Relaxed crystal structures

K2Pb2Ge2O7 (P-3), relaxed in HSE06:
{"group": "P-3", "cell": {"a": 5.805, "c": 8.029}, "sites": [["K", "2d", "1/3", "2/3", 0.426], ["Pb", "2d", "1/3", "2/3", 0.879], ["Ge", "2c", 0, 0, 0.222], ["O", "1a", 0, 0, 0], ["O", "6g", 0.1116, 0.3253, 0.7121]]}

BiGeAsO6 (P312), relaxed in HSE06:
{"group": "P312", "cell": {"a": 4.93, "c": 5.037}, "sites": [["Bi", "1a", 0, 0, 0], ["Ge", "1d", "1/3", "2/3", 0.5], ["As", "1f", "2/3", "1/3", 0.5], ["O", "6l", 0.3816, 0.0086, 0.2957]]}

GeSbAsO6 (P312), relaxed in HSE06:
{"group": "P312", "cell": {"a": 4.913, "c": 4.916}, "sites": [["Sb", "1a", 0, 0, 0], ["Ge", "1d", "1/3", "2/3", 0.5], ["As", "1f", "2/3", "1/3", 0.5], ["O", "6l", 0.3772, 0.0085, 0.2916]]}

K2Ge2O3 (R-3m), relaxed in HSE06:
{"group": "R-3m", "cell": {"a": 5.66, "c": 14.199}, "sites": [["K", "3a", 0, 0, 0], ["K", "3b", 0, 0, 0.5], ["Ge", "6c", 0, 0, 0.2311], ["O", "9d", 0.5, 0, 0.5]]}

Tl2GeTeO6 (R3), relaxed in HSE06:
{"group": "R3", "cell": {"a": 5.095, "c": 25.97}, "sites": [["Tl", "3a", 0, 0, 0.3765], ["Tl", "3a", 0, 0, 0.583], ["Ge", "3a", 0, 0, 0.1464], ["Te", "3a", 0, 0, 0.8131], ["O", "9b", 0.3302, 0.0467, 0.1875], ["O", "9b", 0.6634, 0.9501, 0.772]]}

PbGeO3 (Pm-3m), relaxed in HSE06:
{"group": "Pm-3m", "cell": {"a": 3.832}, "sites": [["Pb", "1b", 0.5, 0.5, 0.5], ["Ge", "1a", 0, 0, 0], ["O", "3d", 0.5, 0, 0]]}

PbGeO3 (R-3), relaxed in HSE06:
{"group": "R-3", "cell": {"a": 5.003, "c": 24.308}, "sites": [["Pb", "6c", 0, 0, 0.4077], ["Ge", "6c", 0, 0, 0.1667], ["O", "18f", 0.3334, 0.0409, 0.2096]]}

BiGeAsO6 (P1), relaxed in HSE06:
{"group": "P1", "cell": {"a": 5.561, "b": 5.407, "c": 4.757, "alpha": 87.83, "beta": 83.68, "gamma": 87.85}, "sites": [["Bi", "1a", 0.635, 0.5, 0.723], ["Ge", "1a", 0.2368, 0.0471, 0.6981], ["As", "1a", 0.8701, -0.0279, 0.2479], ["O", "1a", 0.1519, -0.0095, 0.3567], ["O", "1a", 0.9414, 0.9972, 0.8878], ["O", "1a", 0.2872, 0.3574, 0.727], ["O", "1a", 0.4474, 0.8386, 0.8048], ["O", "1a", 0.6805, 0.2016, 0.3493], ["O", "1a", 0.7652, 0.6875, 0.3083]]}

BiGeAsO6 (R3), relaxed in HSE06:
{"group": "R3", "cell": {"a": 4.933, "c": 16.327}, "sites": [["Bi", "3a", 0, 0, 0.361], ["Ge", "3a", 0, 0, 0.1666], ["As", "3a", 0, 0, 0.8415], ["O", "9b", 0.336, 0.0502, 0.2302], ["O", "9b", 0.6777, 0.9625, 0.7692]]}
